Relaxed structures from a DFT study of Co on Al's site in Al2O3 (R-3c)

They can include metastable forms and reference structures, such as a clean host or a free molecule. Learned potentials proposed many of the starting structures, and made any amorphous part.

A periodic cell (Al75CoO114, charge +1, net moment 1 μB), relaxed in HSE06:
190
Lattice="4.7529 10.9763 -4.3267 7.1293 -9.6043 -4.3267 -11.8822 -1.372 -4.3267" pbc="T T T"
O -0.726 -1.483 -11.903
O 1.648 0.112 -11.903
O -0.921 1.371 -11.899
Al -0.001 -0.001 -11.06
Al -0.002 -2.744 -10.578
Al -2.378 1.372 -10.575
Al 2.376 1.372 -10.58
O -1.645 -5.371 -9.733
O -3.832 -4.12 -9.739
O 0.922 -4.114 -9.735
O -1.651 -2.854 -9.736
O 3.105 -2.854 -9.733
O -4.03 -1.261 -9.732
O 0.726 -1.259 -9.737
O 5.478 -1.262 -9.732
O -1.456 0.002 -9.732
O 3.296 0.001 -9.733
O -4.028 1.26 -9.734
O 0.729 1.261 -9.733
O 5.479 1.259 -9.737
O -1.649 2.853 -9.733
O 3.103 2.854 -9.733
O -3.832 4.115 -9.734
O 0.922 4.116 -9.737
O -1.648 5.374 -9.735
Al -4.752 -5.491 -8.897
Al 0.004 -5.484 -8.889
Al -2.379 -1.373 -8.895
Al 2.374 -1.373 -8.904
Al 7.13 -1.373 -8.895
Al -4.752 2.746 -8.892
Al -0.001 2.746 -8.904
Al 4.754 2.743 -8.904
Al -2.375 6.854 -8.889
Al -4.755 -8.235 -8.409
Al -2.379 -4.114 -8.412
Al 2.376 -4.117 -8.414
Al -4.748 0.008 -8.412
Al -0.009 -0.003 -8.419
Al 4.759 -0.005 -8.419
Al 9.504 -0.002 -8.412
Al -2.378 4.116 -8.414
Al 2.377 4.124 -8.419
Al -4.751 8.232 -8.409
O -0.922 -9.604 -7.576
O -3.104 -8.345 -7.576
O -5.48 -6.749 -7.576
O -0.73 -6.749 -7.572
O -3.298 -5.49 -7.576
O 1.454 -5.488 -7.571
O -5.48 -4.225 -7.573
O -0.731 -4.229 -7.57
O 4.024 -4.226 -7.57
O -3.108 -2.631 -7.573
O 1.643 -2.632 -7.572
O 6.399 -2.632 -7.571
O -5.688 -1.358 -7.565
O -0.923 -1.372 -7.571
O 3.824 -1.36 -7.554
O 8.584 -1.376 -7.573
O -3.104 -0.11 -7.57
O 1.643 -0.113 -7.569
O 6.402 -0.113 -7.571
O -5.486 1.485 -7.572
O -0.714 1.484 -7.554
O 4.028 1.48 -7.569
O 8.779 1.482 -7.57
O -3.296 2.743 -7.57
O 1.456 2.749 -7.569
O 6.209 2.74 -7.572
O -5.482 4.004 -7.571
O -0.725 4.008 -7.572
O 4.017 3.992 -7.554
O 8.777 4.004 -7.571
O -7.86 5.599 -7.573
O -3.104 5.6 -7.571
O 1.649 5.601 -7.571
O -5.675 6.862 -7.576
O -0.921 6.863 -7.57
O -3.105 8.122 -7.572
Al 2.376 1.372 -6.797
Al -7.129 -6.86 -6.731
Al -2.378 -6.86 -6.733
Al 2.375 -6.861 -6.731
Al -4.751 -2.746 -6.729
Al -0.011 -2.748 -6.732
Al 4.752 -2.744 -6.728
Al 9.506 -2.741 -6.729
Al -7.13 1.393 -6.725
Al -2.377 1.372 -6.728
Al 7.137 1.365 -6.732
Al -4.754 5.489 -6.731
Al 0.001 5.499 -6.732
Al 4.753 5.488 -6.728
Al -2.377 9.604 -6.733
Al 2.376 -9.606 -6.251
Al -4.753 -5.487 -6.251
Al -2.38 -1.372 -6.252
Al 2.356 -1.398 -6.261
Al 7.13 -1.375 -6.252
Al 4.784 2.74 -6.261
Al -0.013 2.774 -6.261
Al 2.377 6.863 -6.252
Al 0 -5.488 -6.248
Al 4.749 -5.487 -6.248
Al -7.125 -1.392 -6.228
Al -4.751 2.747 -6.248
Al -9.492 2.758 -6.228
Al -2.377 6.86 -6.248
Al 7.13 6.857 -6.248
O 3.101 -8.121 -5.409
O 0.918 -6.86 -5.406
O 5.673 -6.863 -5.409
O -1.648 -5.601 -5.405
O 3.102 -5.6 -5.408
O 7.863 -5.61 -5.424
O -8.776 -4.003 -5.409
O -4.024 -4.004 -5.409
O 0.728 -4.002 -5.407
O 5.48 -4.004 -5.408
O -6.207 -2.751 -5.406
O -1.455 -2.74 -5.405
O 3.295 -2.739 -5.405
O -8.777 -1.481 -5.417
O -4.03 -1.483 -5.412
O 0.727 -1.479 -5.406
O 5.479 -1.483 -5.407
O -6.414 0.111 -5.424
O -1.648 0.112 -5.407
O 3.105 0.131 -5.401
O -8.589 1.372 -5.418
O -3.832 1.372 -5.408
O 0.936 1.361 -5.401
O 5.669 1.369 -5.406
O -6.405 2.634 -5.409
O -1.644 2.632 -5.405
O 3.086 2.624 -5.401
O -4.025 4.229 -5.408
O 0.731 4.226 -5.406
O 5.476 4.224 -5.405
O -1.454 5.486 -5.407
O 3.296 5.487 -5.407
O 0.73 6.746 -5.405
O 5.48 6.748 -5.408
O 3.106 8.347 -5.412
O 0.92 9.603 -5.409
Al 4.746 -8.231 -4.563
Al -2.377 -4.114 -4.568
Al 2.377 -4.118 -4.565
Al -9.506 0 -4.569
Al -4.757 0 -4.57
Al -0.021 -0.017 -4.557
Al 4.777 -0.009 -4.557
Al -2.379 4.116 -4.565
Al 2.371 4.142 -4.557
Al 4.754 8.235 -4.57
Co 2.376 1.372 -4.167
Al 2.377 -6.859 -4.087
Al 0.003 -2.753 -4.085
Al -4.751 -2.744 -4.085
Al 4.755 -2.75 -4.085
Al -7.131 1.374 -4.083
Al -2.383 1.372 -4.085
Al -0.011 5.489 -4.085
Al 4.756 5.493 -4.085
O 1.486 0.011 -3.28
O 3.999 1.282 -3.28
O 1.642 2.823 -3.28
O 1.646 -5.378 -3.244
O -0.921 -4.118 -3.244
O 3.831 -4.116 -3.244
O -3.102 -2.854 -3.246
O 1.652 -2.852 -3.245
O -5.483 -1.259 -3.25
O -0.71 -1.255 -3.239
O 4.031 -1.252 -3.247
O -3.297 -0.002 -3.246
O -5.482 1.259 -3.25
O -0.724 1.251 -3.247
O -3.104 2.856 -3.244
O -0.92 4.111 -3.245
O 3.821 4.117 -3.247
O 1.643 5.358 -3.239
Al -2.38 -1.373 -2.402
Al 2.394 -1.382 -2.398
Al -0.018 2.734 -2.398
Al -0.021 0.006 -1.901
O 0.926 -1.361 -1.097
O -1.657 -0.11 -1.079
O 0.729 1.48 -1.091

A periodic cell (Al75CoO114), relaxed in HSE06:
190
Lattice="4.7529 10.9763 -4.3267 7.1293 -9.6043 -4.3267 -11.8822 -1.372 -4.3267" pbc="T T T"
O -0.729 -1.484 -11.898
O 1.648 0.112 -11.9
O -0.921 1.372 -11.898
Al 0 0 -11.059
Al -0.001 -2.745 -10.577
Al -2.376 1.373 -10.577
Al 2.376 1.372 -10.582
O -1.65 -5.377 -9.734
O -3.834 -4.115 -9.733
O 0.92 -4.116 -9.735
O -1.649 -2.856 -9.734
O 3.103 -2.855 -9.734
O -4.025 -1.26 -9.734
O 0.726 -1.261 -9.736
O 5.479 -1.261 -9.733
O -1.456 0.001 -9.733
O 3.296 0 -9.736
O -4.025 1.261 -9.735
O 0.728 1.261 -9.736
O 5.481 1.26 -9.736
O -1.649 2.856 -9.734
O 3.103 2.855 -9.736
O -3.832 4.117 -9.735
O 0.921 4.117 -9.736
O -1.649 5.377 -9.735
Al -4.754 -5.488 -8.894
Al -0.001 -5.489 -8.894
Al -2.377 -1.373 -8.892
Al 2.375 -1.372 -8.897
Al 7.129 -1.372 -8.892
Al -4.753 2.745 -8.892
Al 0 2.745 -8.897
Al 4.753 2.743 -8.897
Al -2.377 6.861 -8.894
Al -4.753 -8.232 -8.416
Al -2.378 -4.116 -8.413
Al 2.375 -4.117 -8.414
Al -4.752 0.001 -8.411
Al -0.003 0 -8.415
Al 4.754 -0.002 -8.415
Al 9.505 -0.001 -8.413
Al -2.378 4.117 -8.414
Al 2.377 4.118 -8.415
Al -4.754 8.232 -8.416
O -0.922 -9.605 -7.573
O -3.105 -8.344 -7.573
O -5.481 -6.748 -7.572
O -0.728 -6.749 -7.571
O -3.298 -5.488 -7.571
O 1.455 -5.488 -7.571
O -5.481 -4.227 -7.571
O -0.729 -4.229 -7.571
O 4.023 -4.226 -7.571
O -3.104 -2.632 -7.57
O 1.645 -2.633 -7.572
O 6.399 -2.631 -7.57
O -5.671 -1.37 -7.569
O -0.922 -1.372 -7.572
O 3.828 -1.368 -7.566
O 8.583 -1.372 -7.57
O -3.102 -0.11 -7.57
O 1.646 -0.113 -7.575
O 6.401 -0.111 -7.572
O -5.48 1.485 -7.571
O -0.723 1.485 -7.566
O 4.026 1.483 -7.575
O 8.779 1.483 -7.571
O -3.296 2.745 -7.571
O 1.455 2.746 -7.575
O 6.21 2.742 -7.572
O -5.481 4.005 -7.572
O -0.728 4.007 -7.572
O 4.023 4 -7.566
O 8.778 4.004 -7.571
O -7.859 5.6 -7.571
O -3.105 5.6 -7.571
O 1.648 5.6 -7.572
O -5.675 6.86 -7.572
O -0.922 6.862 -7.571
O -3.105 8.121 -7.571
Al -7.13 -6.859 -6.731
Al -2.377 -6.861 -6.732
Al 2.377 -6.861 -6.731
Al -4.753 -2.743 -6.729
Al -0.004 -2.746 -6.729
Al 4.751 -2.743 -6.728
Al 9.504 -2.744 -6.729
Al -7.136 1.371 -6.736
Al -2.375 1.373 -6.728
Al 2.376 1.372 -6.75
Al 7.132 1.37 -6.729
Al -4.754 5.488 -6.731
Al 0 5.493 -6.729
Al 4.752 5.486 -6.728
Al -2.377 9.605 -6.732
Al 2.377 -9.605 -6.25
Al -4.754 -5.487 -6.25
Al 0 -5.489 -6.25
Al 2.366 -1.383 -6.253
Al 4.767 2.741 -6.253
Al -0.005 2.758 -6.254
Al -2.378 6.861 -6.25
Al 4.754 -5.489 -6.25
Al -7.134 -1.372 -6.247
Al -2.375 -1.37 -6.247
Al 7.126 -1.371 -6.247
Al -9.505 2.741 -6.247
Al -4.755 2.743 -6.25
Al 2.377 6.857 -6.247
Al 7.128 6.862 -6.25
O 3.104 -8.121 -5.408
O 0.92 -6.861 -5.407
O 5.673 -6.861 -5.409
O -1.649 -5.6 -5.407
O 3.104 -5.6 -5.408
O 7.856 -5.599 -5.408
O -8.778 -4.004 -5.409
O -4.026 -4.004 -5.408
O 0.727 -4.006 -5.408
O 5.479 -4.003 -5.408
O -6.209 -2.743 -5.408
O -1.456 -2.745 -5.407
O 3.294 -2.744 -5.408
O -8.78 -1.485 -5.409
O -4.024 -1.483 -5.407
O 0.725 -1.485 -5.41
O 5.477 -1.479 -5.405
O -6.402 0.112 -5.408
O -1.644 0.112 -5.405
O 3.108 0.112 -5.418
O -8.584 1.372 -5.409
O -3.831 1.372 -5.408
O 0.918 1.368 -5.418
O 5.676 1.371 -5.41
O -6.403 2.633 -5.409
O -1.648 2.635 -5.408
O 3.101 2.636 -5.418
O -4.026 4.228 -5.408
O 0.726 4.23 -5.41
O 5.481 4.226 -5.408
O -1.457 5.489 -5.408
O 3.294 5.483 -5.405
O 0.726 6.749 -5.407
O 5.479 6.747 -5.408
O 3.103 8.342 -5.407
O 0.92 9.604 -5.408
Al 4.753 -8.232 -4.567
Al -2.378 -4.116 -4.565
Al 2.376 -4.117 -4.566
Al -9.506 0 -4.574
Al -4.753 0 -4.567
Al 0.009 -0.002 -4.552
Al 4.75 0.009 -4.552
Al -2.378 4.117 -4.566
Al 2.369 4.109 -4.552
Al 4.752 8.232 -4.567
Co 2.376 1.372 -4.177
Al 2.377 -6.86 -4.087
Al -4.753 -2.743 -4.086
Al 0 -2.746 -4.085
Al 4.753 -2.742 -4.086
Al -7.13 1.372 -4.089
Al -2.375 1.37 -4.086
Al -0.003 5.489 -4.084
Al 4.75 5.487 -4.086
O 1.445 -0.014 -3.25
O 4.042 1.259 -3.25
O 1.64 2.871 -3.25
O 1.648 -5.379 -3.244
O -0.922 -4.119 -3.243
O 3.832 -4.116 -3.245
O -3.105 -2.857 -3.244
O 1.649 -2.858 -3.244
O -5.481 -1.261 -3.244
O -0.729 -1.265 -3.242
O 4.026 -1.261 -3.245
O -3.298 -0.001 -3.244
O -5.481 1.26 -3.245
O -0.729 1.259 -3.245
O -3.105 2.855 -3.246
O -0.924 4.117 -3.244
O 3.831 4.118 -3.245
O 1.645 5.379 -3.242
Al -2.377 -1.373 -2.402
Al 2.378 -1.366 -2.41
Al 0.003 2.739 -2.41
Al 0.002 0.003 -1.92
O 0.92 -1.372 -1.082
O -1.649 -0.112 -1.081
O 0.727 1.485 -1.082

A periodic cell (Al75CoO114, charge -1, net moment 3 μB), relaxed in HSE06:
190
Lattice="4.7529 10.9763 -4.3267 7.1293 -9.6043 -4.3267 -11.8822 -1.372 -4.3267" pbc="T T T"
O -0.733 -1.485 -11.891
O 1.647 0.113 -11.9
O -0.921 1.374 -11.901
Al -0.001 0 -11.056
Al 0.003 -2.744 -10.574
Al -2.375 1.373 -10.576
Al 2.376 1.372 -10.582
O -1.65 -5.373 -9.731
O -3.833 -4.106 -9.725
O 0.919 -4.119 -9.733
O -1.646 -2.854 -9.733
O 3.1 -2.857 -9.74
O -4.017 -1.259 -9.738
O 0.728 -1.261 -9.738
O 5.48 -1.259 -9.739
O -1.455 -0.001 -9.739
O 3.298 0 -9.744
O -4.019 1.262 -9.734
O 0.726 1.26 -9.744
O 5.481 1.262 -9.738
O -1.649 2.86 -9.74
O 3.104 2.857 -9.744
O -3.832 4.116 -9.734
O 0.919 4.116 -9.738
O -1.651 5.379 -9.733
Al -4.758 -5.479 -8.885
Al -0.002 -5.491 -8.893
Al -2.374 -1.37 -8.89
Al 2.376 -1.368 -8.894
Al 7.125 -1.37 -8.89
Al -4.751 2.742 -8.892
Al 0.002 2.742 -8.894
Al 4.749 2.743 -8.894
Al -2.379 6.863 -8.893
Al -4.751 -8.225 -8.416
Al -2.374 -4.117 -8.412
Al 2.374 -4.115 -8.414
Al -4.756 -0.009 -8.408
Al 0.006 0.004 -8.409
Al 4.745 0.004 -8.409
Al 9.505 0.003 -8.412
Al -2.376 4.117 -8.414
Al 2.376 4.108 -8.409
Al -4.761 8.231 -8.416
O -0.922 -9.606 -7.573
O -3.103 -8.343 -7.573
O -0.727 -6.75 -7.574
O -5.485 -6.748 -7.563
O -3.297 -5.484 -7.565
O 1.456 -5.489 -7.572
O -5.482 -4.232 -7.567
O -0.725 -4.229 -7.572
O 4.018 -4.226 -7.571
O -3.093 -2.636 -7.567
O 1.645 -2.638 -7.575
O 6.401 -2.629 -7.571
O -5.631 -1.4 -7.573
O -0.919 -1.371 -7.572
O 3.837 -1.391 -7.599
O 8.581 -1.36 -7.567
O -3.102 -0.113 -7.571
O 1.653 -0.117 -7.587
O 6.399 -0.109 -7.572
O -5.461 1.491 -7.567
O -0.748 1.489 -7.599
O 4.027 1.49 -7.587
O 8.777 1.487 -7.572
O -3.294 2.749 -7.571
O 1.448 2.743 -7.587
O 6.214 2.744 -7.575
O -5.481 4.006 -7.572
O -0.732 4.01 -7.575
O 4.039 4.019 -7.599
O 8.778 4.006 -7.572
O -7.853 5.602 -7.567
O -3.106 5.6 -7.572
O 1.648 5.597 -7.572
O -5.673 6.857 -7.563
O -0.924 6.859 -7.571
O -3.107 8.12 -7.574
Al -7.131 -6.859 -6.729
Al -2.377 -6.86 -6.73
Al 2.377 -6.86 -6.729
Al -4.741 -2.751 -6.729
Al 0.001 -2.745 -6.726
Al 4.752 -2.741 -6.731
Al 9.505 -2.729 -6.729
Al -7.117 1.377 -6.73
Al -2.374 1.371 -6.731
Al 2.376 1.372 -6.674
Al 7.129 1.374 -6.726
Al -4.754 5.487 -6.729
Al -0.002 5.487 -6.726
Al 4.75 5.486 -6.731
Al -2.377 9.604 -6.73
Al 4.75 -5.482 -6.25
Al -7.109 -1.363 -6.254
Al 2.378 -1.375 -6.259
Al -4.747 2.744 -6.25
Al -0.004 2.744 -6.259
Al 4.754 2.747 -6.259
Al -9.525 2.758 -6.254
Al 7.125 6.855 -6.25
Al 2.374 -9.601 -6.247
Al -4.755 -5.491 -6.247
Al -0.001 -5.49 -6.249
Al -2.372 -1.371 -6.244
Al 7.125 -1.368 -6.244
Al -2.379 6.861 -6.249
Al 2.374 6.855 -6.244
O 3.148 0.068 -5.482
O 0.86 1.356 -5.482
O 3.119 2.693 -5.482
O 3.107 -8.12 -5.406
O 0.924 -6.863 -5.413
O 5.669 -6.856 -5.407
O -1.651 -5.6 -5.412
O 3.103 -5.6 -5.408
O 7.845 -5.583 -5.378
O -8.78 -4.01 -5.407
O -4.026 -4.008 -5.406
O 0.725 -4.011 -5.407
O 5.478 -4.002 -5.406
O -1.459 -2.752 -5.411
O 3.295 -2.753 -5.413
O -6.205 -2.745 -5.404
O -8.779 -1.486 -5.413
O -4.017 -1.488 -5.398
O 0.723 -1.496 -5.413
O 5.481 -1.485 -5.406
O -6.382 0.113 -5.378
O -1.651 0.111 -5.406
O -8.583 1.373 -5.413
O -3.829 1.373 -5.406
O 5.686 1.375 -5.413
O -6.396 2.635 -5.407
O -1.656 2.639 -5.413
O -4.026 4.229 -5.408
O 0.718 4.237 -5.413
O 5.489 4.23 -5.413
O -1.461 5.493 -5.407
O 3.297 5.49 -5.406
O 5.479 6.745 -5.406
O 0.722 6.755 -5.411
O 3.096 8.338 -5.398
O 0.917 9.606 -5.406
Al 4.755 -8.232 -4.566
Al -2.377 -4.12 -4.563
Al 2.373 -4.117 -4.565
Al -9.506 0 -4.578
Al -4.743 0 -4.558
Al 0.025 0.011 -4.568
Al 4.73 0.017 -4.568
Al -2.376 4.119 -4.565
Al 2.373 4.089 -4.568
Al 4.747 8.224 -4.558
Al 2.376 -6.862 -4.087
Al -4.756 -2.746 -4.085
Al -0.007 -2.737 -4.081
Al 4.75 -2.736 -4.089
Al -7.125 1.366 -4.089
Al -2.369 1.37 -4.089
Al 0.008 5.49 -4.081
Al 4.747 5.482 -4.089
Co 2.376 1.372 -3.981
O 1.65 -5.383 -3.244
O -0.924 -4.118 -3.244
O 3.832 -4.117 -3.245
O -3.114 -2.865 -3.24
O 1.644 -2.877 -3.24
O -5.478 -1.264 -3.238
O -0.774 -1.284 -3.246
O 4.023 -1.265 -3.244
O 1.366 -0.122 -3.206
O -3.302 0.003 -3.24
O 4.175 1.244 -3.206
O -5.479 1.263 -3.237
O -0.732 1.264 -3.244
O -3.106 2.855 -3.245
O 1.587 2.994 -3.206
O -0.938 4.13 -3.24
O 3.836 4.117 -3.244
O 1.651 5.428 -3.246
Al -2.39 -1.379 -2.402
Al 2.374 -1.385 -2.403
Al -0.011 2.753 -2.403
Al -0.003 -0.023 -1.927
O 0.912 -1.39 -1.051
O -1.652 -0.114 -1.077
O 0.725 1.485 -1.086

A periodic cell (Al75CoO114, charge +1, net moment 1 μB), relaxed in DD-r2SCAN (32.2% exact exchange):
190
Lattice="4.7188 10.8976 -4.2966 7.0782 -9.5354 -4.2966 -11.797 -1.3622 -4.2966" pbc="T T T"
O -0.721 -1.472 -11.82
O 1.636 0.111 -11.819
O -0.913 1.361 -11.816
Al -0.001 -0.001 -10.982
Al -0.002 -2.725 -10.505
Al -2.361 1.362 -10.502
Al 2.359 1.362 -10.507
O -1.632 -5.334 -9.665
O -3.805 -4.091 -9.67
O 0.915 -4.084 -9.667
O -1.638 -2.834 -9.668
O 3.083 -2.833 -9.664
O -4 -1.253 -9.664
O 0.721 -1.251 -9.668
O 5.439 -1.253 -9.664
O -1.446 0.002 -9.664
O 3.271 0.001 -9.664
O -3.999 1.251 -9.666
O 0.724 1.252 -9.664
O 5.44 1.25 -9.668
O -1.636 2.832 -9.664
O 3.081 2.833 -9.664
O -3.805 4.085 -9.666
O 0.915 4.087 -9.668
O -1.636 5.336 -9.667
Al -4.718 -5.452 -8.834
Al 0.004 -5.444 -8.826
Al -2.361 -1.363 -8.832
Al 2.357 -1.364 -8.84
Al 7.079 -1.363 -8.832
Al -4.718 2.726 -8.829
Al -0.001 2.726 -8.84
Al 4.72 2.724 -8.84
Al -2.358 6.805 -8.826
Al -4.721 -8.176 -8.351
Al -2.361 -4.085 -8.354
Al 2.359 -4.088 -8.355
Al -4.713 0.007 -8.354
Al -0.008 -0.003 -8.361
Al 4.725 -0.006 -8.361
Al 9.436 -0.002 -8.354
Al -2.361 4.087 -8.355
Al 2.36 4.095 -8.361
Al -4.717 8.173 -8.351
O -0.915 -9.536 -7.523
O -3.082 -8.284 -7.523
O -5.441 -6.701 -7.523
O -0.725 -6.701 -7.519
O -3.274 -5.451 -7.523
O 1.444 -5.449 -7.518
O -5.441 -4.195 -7.52
O -0.726 -4.198 -7.517
O 3.995 -4.195 -7.517
O -3.086 -2.613 -7.52
O 1.632 -2.614 -7.519
O 6.352 -2.614 -7.518
O -0.916 -1.363 -7.518
O 3.797 -1.35 -7.501
O 8.523 -1.366 -7.52
O -5.646 -1.349 -7.512
O -3.081 -0.108 -7.518
O 1.631 -0.112 -7.515
O 6.356 -0.112 -7.518
O -5.447 1.473 -7.519
O -0.709 1.472 -7.501
O 3.999 1.469 -7.516
O 8.716 1.47 -7.517
O -3.272 2.723 -7.517
O 1.446 2.729 -7.515
O 6.165 2.72 -7.519
O -5.442 3.976 -7.518
O -0.72 3.979 -7.519
O 3.988 3.964 -7.501
O 8.714 3.975 -7.518
O -7.804 5.558 -7.52
O -3.082 5.559 -7.518
O 1.637 5.56 -7.518
O -5.634 6.812 -7.523
O -0.914 6.813 -7.517
O -3.082 8.064 -7.519
Al 2.359 1.362 -6.751
Al -7.078 -6.811 -6.683
Al -2.36 -6.811 -6.685
Al 2.358 -6.812 -6.683
Al -4.717 -2.726 -6.681
Al -0.01 -2.728 -6.684
Al 4.718 -2.725 -6.681
Al 9.438 -2.722 -6.681
Al -7.078 1.382 -6.676
Al -2.36 1.362 -6.681
Al 7.086 1.356 -6.684
Al -4.72 5.449 -6.683
Al 4.719 5.448 -6.681
Al 0.001 5.459 -6.684
Al -2.359 9.535 -6.685
Al 2.36 -9.537 -6.208
Al -4.719 -5.448 -6.208
Al 0 -5.449 -6.205
Al 4.715 -5.448 -6.205
Al -7.074 -1.382 -6.185
Al -2.363 -1.363 -6.209
Al 2.34 -1.388 -6.218
Al 7.079 -1.365 -6.209
Al -9.424 2.738 -6.185
Al -4.717 2.727 -6.205
Al 4.75 2.72 -6.218
Al -0.013 2.753 -6.218
Al -2.36 6.81 -6.205
Al 2.36 6.814 -6.209
Al 7.079 6.807 -6.205
O 3.079 -8.063 -5.371
O 0.911 -6.811 -5.368
O 5.632 -6.814 -5.371
O -1.635 -5.56 -5.367
O 3.081 -5.559 -5.37
O 7.807 -5.569 -5.385
O -8.713 -3.975 -5.371
O -3.995 -3.976 -5.371
O 0.723 -3.974 -5.369
O 5.441 -3.977 -5.37
O -6.163 -2.731 -5.368
O -1.445 -2.721 -5.367
O 3.271 -2.719 -5.367
O -8.714 -1.469 -5.379
O -4 -1.471 -5.374
O 0.722 -1.468 -5.368
O 5.441 -1.472 -5.37
O -6.367 0.11 -5.385
O -1.636 0.11 -5.37
O 3.082 0.129 -5.36
O -8.528 1.362 -5.379
O -3.805 1.362 -5.37
O 0.93 1.353 -5.359
O 5.628 1.359 -5.368
O -6.358 2.615 -5.371
O -1.632 2.613 -5.367
O 3.065 2.604 -5.36
O -3.996 4.197 -5.37
O 0.727 4.195 -5.368
O 5.438 4.192 -5.367
O -1.444 5.447 -5.369
O 3.272 5.448 -5.37
O 0.725 6.698 -5.367
O 5.441 6.7 -5.37
O 3.085 8.286 -5.374
O 0.913 9.534 -5.371
Al 4.712 -8.172 -4.53
Al -2.36 -4.085 -4.535
Al 2.36 -4.089 -4.533
Al -9.438 0 -4.535
Al -4.722 0 -4.537
Al -0.022 -0.018 -4.524
Al 4.745 -0.01 -4.524
Al -2.362 4.087 -4.533
Al 2.354 4.114 -4.524
Al 4.72 8.175 -4.537
Al 2.36 -6.81 -4.059
Al -4.717 -2.724 -4.057
Al 0.003 -2.734 -4.057
Al 4.721 -2.73 -4.057
Al -7.08 1.364 -4.055
Al -2.366 1.363 -4.057
Co 2.359 1.362 -4.137
Al -0.01 5.45 -4.057
Al 4.722 5.454 -4.057
O 1.476 0.011 -3.257
O 3.97 1.273 -3.257
O 1.631 2.802 -3.257
O 1.634 -5.34 -3.221
O -0.913 -4.089 -3.221
O 3.804 -4.086 -3.221
O -3.08 -2.833 -3.223
O 1.639 -2.831 -3.222
O -5.444 -1.251 -3.227
O -0.705 -1.247 -3.216
O 4.001 -1.244 -3.225
O -3.272 -0.002 -3.223
O -0.719 1.243 -3.225
O -5.443 1.251 -3.227
O -3.082 2.834 -3.221
O -0.912 4.081 -3.222
O 3.795 4.087 -3.225
O 1.631 5.32 -3.216
Al -2.362 -1.363 -2.384
Al 2.376 -1.373 -2.38
Al -0.018 2.715 -2.38
Al -0.019 0.005 -1.889
O 0.919 -1.352 -1.089
O -1.644 -0.109 -1.072
O 0.724 1.469 -1.083
